Relaxed structures: Pm-3n W(100) on Fd-3m ScNi2(110)

4 cells of W(100) on 3 of ScNi2(110), with [011] along [001]; the film is strained by +1.8% and −4.0% in the plane and +0.8% along its normal. The learned potential PET-MAD placed the film on the substrate, for up to three pairs of terminations. DFT then relaxed up to 6 Å on each side of the interface, with the rest of the substrate held and the rest of the film rigid, and the same atoms of each slab alone.

The interface (Ni60Sc30W80), relaxed in r2SCAN+rVV10:
170
Lattice="0 6.8377 0 -14.505 0 0 0 0 38.4" pbc="T T F"
Sc -12.085 3.288 7.497
Sc -7.25 3.288 7.497
Sc -2.415 3.288 7.497
Sc -14.501 5.26 7.497
Sc -9.666 5.26 7.497
Sc -4.831 5.26 7.497
Ni -13.299 0.855 7.697
Ni -10.881 0.852 7.7
Ni -8.464 0.855 7.697
Ni -6.046 0.852 7.7
Ni -3.629 0.855 7.697
Ni -1.211 0.852 7.7
Ni -9.671 2.69 8.498
Ni -4.836 2.69 8.498
Ni -0.002 2.69 8.498
Ni -12.089 5.856 8.499
Ni -7.254 5.856 8.499
Ni -2.419 5.856 8.499
Ni -13.297 4.272 9.806
Ni -10.879 4.276 9.806
Ni -8.462 4.272 9.806
Ni -6.044 4.276 9.806
Ni -3.627 4.272 9.806
Ni -1.209 4.276 9.806
Sc -14.5 0.018 9.898
Sc -9.665 0.018 9.898
Sc -4.83 0.018 9.898
Sc -12.082 1.692 9.898
Sc -7.247 1.692 9.898
Sc -2.412 1.692 9.898
Ni -9.669 2.577 11.009
Ni -4.834 2.577 11.009
Ni 0.001 2.577 11.009
Ni -12.087 5.971 11.007
Ni -7.252 5.971 11.007
Ni -2.417 5.971 11.007
Ni -13.296 0.855 12.218
Ni -10.879 0.855 12.218
Ni -8.461 0.855 12.218
Ni -6.044 0.855 12.218
Ni -3.626 0.855 12.218
Ni -1.209 0.855 12.218
Sc -12.087 3.419 12.218
Sc -7.253 3.419 12.218
Sc -2.417 3.419 12.218
Sc -9.67 5.128 12.218
Sc -4.835 5.128 12.218
Sc 0 5.128 12.218
Ni -4.835 2.593 13.34
Ni -7.257 5.958 13.341
Ni -9.683 2.598 13.408
Ni -2.401 5.947 13.406
Ni -14.489 2.565 13.453
Ni -12.1 5.98 13.453
Sc -4.832 0.005 14.602
Sc -9.689 0.053 14.62
Sc -12.108 1.736 14.645
Sc -7.259 1.724 14.628
Sc -2.399 1.663 14.622
Ni -3.633 4.244 14.632
Ni -8.451 4.303 14.638
Ni -6.046 4.277 14.607
Sc -14.481 6.816 14.64
Ni -13.295 4.274 14.705
Ni -10.882 4.292 14.669
Ni -1.201 4.251 14.665
Ni -4.859 2.452 15.647
Ni -7.241 6.106 15.642
Ni -9.635 2.534 15.787
Ni -2.439 6.004 15.783
Ni -0.005 2.472 15.91
Ni -12.077 6.075 15.912
Sc -2.29 3.298 17.043
Sc -9.766 5.246 17.026
Ni -3.618 0.916 17.09
Sc -12.121 3.315 17.125
Sc -14.466 5.254 17.122
Sc -4.885 5.281 17.083
Ni -1.215 0.708 17.219
Ni -8.467 0.766 17.163
Ni -6.028 0.833 17.244
Ni -10.876 1.003 17.209
Sc -7.202 3.165 17.206
Ni -13.295 0.859 17.268
Ni -4.71 2.893 17.848
Ni -7.311 5.607 17.834
Ni -9.408 2.807 18.103
Ni -2.735 5.749 18.098
Ni -0.148 2.579 18.415
Ni -11.923 5.984 18.423
W -9.735 0.804 19.523
W -2.394 0.949 19.502
W -14.254 0.088 19.709
W -12.363 1.671 19.715
W -13.315 4.294 19.713
W -6.047 4.304 19.696
W -6.994 0.064 19.791
W -5.144 1.705 19.827
W -3.332 3.497 19.839
W -8.782 5.103 19.824
W -10.735 3.532 19.886
W -1.386 5.077 19.88
W -7.894 2.588 20.707
W -4.225 6.021 20.707
W -0.63 2.551 20.88
W -11.503 6.042 20.887
W -8.793 0.03 22.209
W -1.538 0.025 22.19
W -13.316 0.882 22.194
W -6.065 0.881 22.227
W -10.586 1.74 22.195
W -3.332 1.734 22.213
W -12.426 3.436 22.248
W -5.16 3.447 22.225
W -14.207 5.164 22.246
W -6.965 5.157 22.217
W -9.69 4.305 22.25
W -2.434 4.297 22.253
W -7.879 2.592 23.373
W -0.622 2.579 23.445
W -11.503 6.023 23.448
W -4.247 6.012 23.375
W -14.213 0.017 24.732
W -6.961 0.017 24.732
W -9.689 0.883 24.733
W -2.436 0.883 24.733
W -12.418 1.745 24.733
W -5.166 1.745 24.733
W -10.587 3.436 24.732
W -3.335 3.436 24.732
W -13.315 4.302 24.733
W -6.062 4.302 24.733
W -8.792 5.164 24.733
W -1.539 5.164 24.733
W -7.874 2.591 25.979
W -0.622 2.591 25.979
W -11.5 6.01 25.979
W -4.248 6.01 25.979
W -8.795 0.021 27.279
W -1.542 0.021 27.279
W -13.314 0.882 27.25
W -6.062 0.882 27.25
W -10.579 1.739 27.278
W -3.326 1.739 27.278
W -12.421 3.44 27.279
W -5.168 3.44 27.279
W -9.688 4.301 27.25
W -2.435 4.301 27.25
W -14.205 5.158 27.278
W -6.953 5.158 27.278
W -7.875 2.591 28.528
W -0.623 2.591 28.528
W -11.501 6.01 28.528
W -4.249 6.01 28.528
W -14.232 0.03 29.723
W -6.979 0.03 29.723
W -12.395 1.74 29.716
W -5.143 1.74 29.716
W -10.605 3.449 29.723
W -3.353 3.449 29.723
W -8.769 5.159 29.716
W -1.516 5.159 29.716
W -9.688 0.887 29.961
W -2.436 0.887 29.961
W -13.314 4.305 29.961
W -6.062 4.305 29.961
W -7.875 2.595 30.922
W -0.622 2.595 30.922
W -11.501 6.014 30.922
W -4.248 6.014 30.922

The strained slab of Pm-3n W(100) alone (W80), relaxed in r2SCAN+rVV10:
80
Lattice="0 6.8377 0 -14.505 0 0 0 0 25.6" pbc="T T F"
W -9.692 0.883 7.216
W -2.44 0.883 7.215
W -13.319 4.301 7.215
W -6.066 4.301 7.215
W -14.243 0.024 7.334
W -6.991 0.024 7.334
W -12.394 1.741 7.334
W -5.141 1.74 7.334
W -10.617 3.443 7.334
W -3.364 3.443 7.334
W -8.767 5.159 7.334
W -1.515 5.16 7.334
W -7.879 2.592 8.196
W -0.627 2.592 8.196
W -11.505 6.011 8.196
W -4.253 6.011 8.196
W -8.798 0.028 9.698
W -1.546 0.027 9.698
W -13.318 0.883 9.712
W -6.066 0.883 9.713
W -10.586 1.738 9.697
W -3.333 1.738 9.697
W -12.425 3.446 9.698
W -5.172 3.446 9.698
W -9.692 4.302 9.712
W -2.439 4.302 9.713
W -14.212 5.157 9.697
W -6.959 5.157 9.697
W -7.879 2.592 10.881
W -0.626 2.592 10.881
W -11.505 6.011 10.881
W -4.252 6.011 10.881
W -14.217 0.018 12.203
W -6.964 0.018 12.203
W -9.692 0.883 12.204
W -2.439 0.883 12.204
W -12.421 1.746 12.204
W -5.169 1.746 12.204
W -10.59 3.437 12.203
W -3.338 3.437 12.203
W -13.318 4.302 12.204
W -6.066 4.302 12.204
W -8.795 5.165 12.204
W -1.543 5.165 12.204
W -7.877 2.591 13.45
W -0.625 2.591 13.45
W -11.504 6.01 13.45
W -4.251 6.01 13.45
W -8.798 0.022 14.75
W -1.545 0.022 14.75
W -13.317 0.882 14.721
W -6.065 0.882 14.721
W -10.582 1.739 14.748
W -3.33 1.739 14.748
W -12.424 3.441 14.75
W -5.172 3.441 14.75
W -9.691 4.301 14.721
W -2.438 4.301 14.721
W -14.209 5.158 14.748
W -6.956 5.158 14.748
W -7.878 2.592 15.998
W -0.626 2.592 15.998
W -11.504 6.011 15.998
W -4.252 6.011 15.998
W -14.235 0.03 17.193
W -6.982 0.03 17.193
W -12.398 1.74 17.187
W -5.146 1.74 17.187
W -10.609 3.449 17.193
W -3.356 3.449 17.193
W -8.772 5.159 17.187
W -1.519 5.159 17.187
W -9.691 0.887 17.431
W -2.439 0.887 17.431
W -13.317 4.306 17.431
W -6.065 4.306 17.431
W -7.878 2.595 18.392
W -0.625 2.595 18.392
W -11.504 6.014 18.392
W -4.251 6.014 18.392

The interface (Ni60Sc30W80), relaxed in r2SCAN+rVV10:
170
Lattice="0 6.8377 0 -14.505 0 0 0 0 38.4" pbc="T T F"
Sc -12.085 3.288 7.698
Sc -7.25 3.288 7.698
Sc -2.415 3.288 7.698
Sc -14.501 5.26 7.698
Sc -9.666 5.26 7.698
Sc -4.831 5.26 7.698
Ni -13.299 0.855 7.899
Ni -10.881 0.852 7.902
Ni -8.464 0.855 7.899
Ni -6.046 0.852 7.902
Ni -3.629 0.855 7.899
Ni -1.211 0.852 7.902
Ni -9.671 2.69 8.699
Ni -4.836 2.69 8.699
Ni -0.002 2.69 8.699
Ni -12.089 5.856 8.7
Ni -7.254 5.856 8.7
Ni -2.419 5.856 8.7
Ni -13.297 4.272 10.007
Ni -10.879 4.276 10.007
Ni -8.462 4.272 10.007
Ni -6.044 4.276 10.007
Ni -3.627 4.272 10.007
Ni -1.209 4.276 10.007
Sc -14.5 0.018 10.099
Sc -9.665 0.018 10.099
Sc -4.83 0.018 10.099
Sc -12.082 1.692 10.099
Sc -7.247 1.692 10.099
Sc -2.412 1.692 10.099
Ni -9.669 2.577 11.21
Ni -4.834 2.577 11.21
Ni 0.001 2.577 11.21
Ni -12.087 5.971 11.208
Ni -7.252 5.971 11.208
Ni -2.417 5.971 11.208
Ni -13.296 0.855 12.419
Ni -10.879 0.855 12.419
Ni -8.461 0.855 12.419
Ni -6.044 0.855 12.419
Ni -3.626 0.855 12.419
Ni -1.209 0.855 12.419
Sc -12.087 3.419 12.419
Sc -7.253 3.419 12.419
Sc -2.417 3.419 12.419
Sc -9.67 5.128 12.419
Sc -4.835 5.128 12.419
Sc 0 5.128 12.419
Ni -9.674 2.568 13.631
Ni -4.818 2.556 13.614
Ni 0 2.555 13.61
Ni -12.09 5.988 13.608
Ni -7.269 5.991 13.613
Ni -2.413 5.978 13.63
Sc -9.668 0.09 14.718
Sc -2.42 1.618 14.719
Ni -13.297 4.27 14.804
Ni -10.903 4.266 14.787
Ni -8.465 4.265 14.805
Ni -6.044 4.273 14.765
Ni -3.623 4.283 14.806
Ni -1.185 4.279 14.787
Sc -12.09 1.76 14.887
Sc -7.242 1.798 14.88
Sc -4.846 6.748 14.879
Sc 0 6.784 14.891
Ni -14.459 2.589 16
Ni -4.912 2.669 16.021
Ni -7.176 5.875 16.021
Ni -12.139 5.952 15.995
Ni -9.705 2.568 16.116
Ni -2.379 5.981 16.115
Sc -2.372 3.34 16.947
Ni -8.433 0.788 16.968
Ni -3.654 0.916 16.968
Sc -9.717 5.207 16.95
Ni -13.296 0.852 17.108
Ni -6.044 0.852 17.104
Ni -10.903 0.715 17.299
Ni -1.187 0.996 17.335
Sc -11.917 3.141 17.633
Sc -0.177 5.403 17.637
Sc -7.227 3.285 17.724
Sc -4.869 5.248 17.715
Ni -4.468 2.613 18.383
Ni -14.411 3.024 18.413
Ni -12.182 5.522 18.406
Ni -7.627 5.92 18.384
Ni -9.389 2.055 18.567
Ni -2.713 6.47 18.564
W -13.303 0.847 19.46
W -6.048 0.844 19.451
W -2.485 4.165 19.526
W -9.612 4.359 19.524
W -0.645 2.506 20.635
W -7.827 2.551 20.622
W -11.456 6.014 20.637
W -4.271 5.969 20.621
W -8.76 0.023 20.665
W -10.615 1.727 20.716
W -3.339 1.659 20.665
W -12.405 3.417 20.654
W -5.136 3.404 20.685
W -14.198 5.103 20.655
W -6.963 5.117 20.684
W -1.483 6.793 20.711
W -13.302 0.841 21.962
W -6.049 0.841 21.977
W -2.437 4.246 21.966
W -9.662 4.273 21.966
W -8.757 1.691 23.186
W -1.512 1.686 23.19
W -4.234 2.545 23.209
W -11.494 2.56 23.206
W -14.215 3.408 23.179
W -6.96 3.407 23.192
W -12.389 5.111 23.18
W -5.139 5.111 23.192
W -7.864 5.974 23.209
W -0.605 5.959 23.206
W -10.587 6.833 23.191
W -3.342 6.827 23.186
W -13.302 0.84 24.495
W -6.049 0.84 24.497
W -9.676 4.26 24.513
W -2.422 4.258 24.513
W -10.591 1.687 25.738
W -3.339 1.687 25.738
W -7.862 2.549 25.737
W -0.609 2.549 25.737
W -12.388 3.413 25.735
W -5.135 3.413 25.735
W -14.217 5.106 25.738
W -6.965 5.106 25.738
W -11.488 5.968 25.737
W -4.236 5.968 25.737
W -8.761 6.832 25.735
W -1.509 6.832 25.735
W -13.3 0.84 27.041
W -6.048 0.84 27.041
W -9.674 4.259 27.041
W -2.421 4.259 27.041
W -8.756 1.694 28.236
W -1.503 1.694 28.236
W -11.487 2.551 28.221
W -4.235 2.551 28.221
W -14.22 3.405 28.236
W -6.968 3.405 28.236
W -12.382 5.112 28.236
W -5.129 5.112 28.236
W -7.861 5.97 28.221
W -0.609 5.97 28.221
W -10.594 6.824 28.236
W -3.341 6.824 28.236
W -13.295 0.838 29.699
W -6.042 0.838 29.699
W -9.668 4.257 29.699
W -2.416 4.257 29.699
W -10.579 1.683 30.584
W -3.326 1.683 30.584
W -12.383 3.411 30.582
W -5.13 3.411 30.582
W -14.205 5.102 30.584
W -6.953 5.102 30.584
W -8.757 6.83 30.582
W -1.504 6.83 30.582
W -7.855 2.551 30.726
W -0.603 2.551 30.726
W -11.482 5.97 30.726
W -4.229 5.97 30.726

The strained slab of Pm-3n W(100) alone (W80), relaxed in r2SCAN+rVV10:
80
Lattice="0 6.8377 0 -14.505 0 0 0 0 25.6" pbc="T T F"
W -13.307 0.835 7.22
W -6.054 0.835 7.22
W -9.68 4.254 7.22
W -2.428 4.254 7.22
W -7.867 2.545 8.25
W -0.615 2.545 8.25
W -11.493 5.964 8.25
W -4.241 5.964 8.25
W -10.59 1.696 8.367
W -3.338 1.696 8.367
W -12.397 3.393 8.367
W -5.144 3.393 8.367
W -14.217 5.115 8.367
W -6.964 5.115 8.367
W -8.77 6.812 8.367
W -1.518 6.812 8.367
W -13.306 0.835 9.616
W -6.054 0.835 9.616
W -9.68 4.254 9.616
W -2.428 4.254 9.616
W -8.765 1.682 10.832
W -1.512 1.682 10.832
W -14.222 3.407 10.832
W -6.969 3.407 10.832
W -12.391 5.101 10.832
W -5.139 5.101 10.832
W -10.596 6.826 10.832
W -3.343 6.826 10.832
W -11.493 2.544 10.891
W -4.241 2.544 10.891
W -7.867 5.963 10.891
W -0.614 5.963 10.891
W -13.306 0.835 12.174
W -6.054 0.835 12.174
W -9.68 4.254 12.174
W -2.428 4.254 12.174
W -10.596 1.682 13.397
W -3.343 1.682 13.397
W -7.867 2.544 13.395
W -0.614 2.544 13.395
W -12.392 3.408 13.393
W -5.14 3.408 13.393
W -14.222 5.101 13.397
W -6.97 5.101 13.397
W -11.493 5.963 13.395
W -4.24 5.963 13.395
W -8.766 6.827 13.393
W -1.514 6.827 13.393
W -13.305 0.835 14.699
W -6.053 0.835 14.699
W -9.679 4.254 14.699
W -2.426 4.254 14.699
W -8.76 1.689 15.894
W -1.508 1.689 15.894
W -11.492 2.546 15.879
W -4.24 2.546 15.879
W -14.225 3.4 15.894
W -6.973 3.4 15.894
W -12.387 5.107 15.894
W -5.134 5.107 15.894
W -7.866 5.965 15.879
W -0.613 5.965 15.879
W -10.599 6.819 15.894
W -3.346 6.819 15.894
W -13.3 0.833 17.357
W -6.047 0.833 17.357
W -9.673 4.252 17.357
W -2.421 4.252 17.357
W -10.584 1.678 18.242
W -3.331 1.678 18.242
W -12.388 3.406 18.24
W -5.135 3.406 18.24
W -14.21 5.097 18.242
W -6.957 5.097 18.242
W -8.761 6.825 18.24
W -1.509 6.825 18.24
W -7.86 2.546 18.384
W -0.608 2.546 18.384
W -11.486 5.965 18.384
W -4.234 5.965 18.384

The interface (Ni60Sc30W80), relaxed in r2SCAN+rVV10:
170
Lattice="0 6.8377 0 -14.505 0 0 0 0 38.4" pbc="T T F"
Ni -12.081 6.136 7.064
Ni -7.247 6.136 7.064
Ni -2.412 6.136 7.064
Sc -12.082 1.778 8.011
Sc -7.247 1.778 8.011
Sc -2.412 1.778 8.011
Sc -14.501 6.692 7.972
Sc -9.666 6.692 7.972
Sc -4.831 6.692 7.972
Ni -13.299 4.273 8.222
Ni -10.873 4.278 8.222
Ni -8.464 4.273 8.222
Ni -6.038 4.278 8.222
Ni -3.629 4.273 8.222
Ni -1.203 4.278 8.222
Ni -9.669 2.453 9.112
Ni -4.834 2.453 9.112
Ni 0.001 2.453 9.112
Ni -12.088 5.993 9.317
Ni -7.253 5.993 9.317
Ni -2.418 5.993 9.317
Ni -13.298 0.861 10.435
Ni -10.877 0.859 10.436
Ni -8.463 0.861 10.435
Ni -6.042 0.859 10.436
Ni -3.628 0.861 10.435
Ni -1.207 0.859 10.436
Sc -12.085 3.408 10.46
Sc -7.25 3.408 10.46
Sc -2.415 3.408 10.46
Sc -14.502 5.122 10.485
Sc -9.667 5.122 10.485
Sc -4.832 5.122 10.485
Ni -9.669 2.569 11.617
Ni -4.834 2.569 11.617
Ni 0.001 2.569 11.617
Ni -12.087 6.006 11.683
Ni -7.252 6.006 11.683
Ni -2.417 6.006 11.683
Sc -9.67 0 12.844
Sc -4.835 0 12.844
Sc 0 0 12.844
Sc -12.087 1.709 12.844
Sc -7.253 1.709 12.844
Sc -2.417 1.709 12.844
Ni -13.296 4.274 12.844
Ni -10.879 4.274 12.844
Ni -8.461 4.274 12.844
Ni -6.044 4.274 12.844
Ni -3.626 4.274 12.844
Ni -1.209 4.274 12.844
Ni -9.653 2.543 13.937
Ni -14.479 2.492 13.998
Ni -7.252 6.024 13.967
Ni -4.833 2.534 14.058
Ni -12.087 5.944 14.124
Ni -2.419 5.982 14.057
Ni -10.883 0.898 15.158
Sc -2.421 3.437 15.2
Sc -14.436 5.067 15.161
Sc -4.836 5.063 15.202
Ni -13.291 0.826 15.33
Ni -6.055 0.844 15.272
Ni -3.636 0.834 15.269
Ni -1.219 0.809 15.254
Ni -8.442 0.851 15.271
Sc -7.237 3.35 15.343
Sc -12.063 3.254 15.568
Sc -9.703 5.305 15.586
Ni -9.555 2.792 16.203
Ni -7.183 5.801 16.198
Ni -0.157 2.663 16.335
Ni -4.843 2.598 16.488
Ni -2.487 5.841 16.463
Ni -11.958 5.999 16.57
Sc -0.162 6.627 17.547
Sc -2.427 1.746 17.604
Sc -4.831 6.751 17.559
Sc -10.166 1.031 17.654
Ni -3.623 4.064 17.814
Ni -8.515 4.223 17.787
Ni -1.21 4.212 17.815
Ni -6.04 4.551 17.853
Ni -13.236 4.674 17.938
Ni -10.931 3.629 17.98
Ni -7.648 6.506 18.243
Sc -6.854 2.24 18.31
Sc -13.598 2.356 18.495
Ni -10.193 5.742 18.926
Ni -2.617 5.987 18.908
W -4.815 4.146 20.03
W -1.137 0.777 20.145
W -12.056 4.178 20.102
W -8.527 0.706 20.202
W -3.94 1.541 20.201
W -9.366 3.252 20.165
W -2.115 3.302 20.179
W -7.544 4.931 20.166
W -0.272 4.989 20.177
W -12.977 6.709 20.19
W -11.192 1.59 20.311
W -5.8 6.696 20.268
W -6.636 2.431 21.259
W -13.877 2.457 21.321
W -10.288 5.822 21.348
W -3.034 5.858 21.303
W -3.933 3.292 22.64
W -12.097 0.726 22.697
W -4.829 0.733 22.676
W -9.354 1.586 22.695
W -2.101 1.596 22.668
W -11.184 3.29 22.68
W -8.451 4.135 22.661
W -1.214 4.154 22.652
W -12.988 5.008 22.658
W -5.732 4.998 22.653
W -7.558 6.698 22.682
W -0.311 6.708 22.665
W -13.904 2.448 23.876
W -6.644 2.438 23.853
W -10.274 5.852 23.906
W -3.025 5.854 23.88
W -8.46 0.731 25.189
W -1.208 0.731 25.189
W -11.19 1.594 25.189
W -3.937 1.594 25.189
W -9.359 3.285 25.188
W -2.106 3.285 25.188
W -12.087 4.15 25.189
W -4.834 4.15 25.189
W -7.564 5.013 25.189
W -0.311 5.013 25.189
W -12.985 6.704 25.188
W -5.733 6.704 25.188
W -13.898 2.439 26.435
W -6.646 2.439 26.435
W -10.272 5.858 26.435
W -3.02 5.858 26.435
W -12.086 0.73 27.706
W -4.833 0.73 27.706
W -9.351 1.587 27.734
W -2.098 1.587 27.734
W -11.193 3.288 27.735
W -3.94 3.288 27.735
W -8.46 4.149 27.706
W -1.207 4.149 27.706
W -12.977 5.006 27.734
W -5.725 5.006 27.734
W -7.566 6.707 27.735
W -0.314 6.707 27.735
W -13.899 2.44 28.983
W -6.647 2.44 28.983
W -10.273 5.859 28.983
W -3.021 5.859 28.983
W -11.167 1.588 30.172
W -3.914 1.588 30.172
W -9.377 3.297 30.179
W -2.125 3.297 30.179
W -7.54 5.007 30.172
W -0.288 5.007 30.172
W -13.003 6.716 30.179
W -5.751 6.716 30.179
W -8.46 0.735 30.417
W -1.207 0.735 30.417
W -12.086 4.154 30.417
W -4.834 4.154 30.417
W -13.899 2.443 31.377
W -6.646 2.443 31.377
W -10.273 5.862 31.377
W -3.02 5.862 31.377
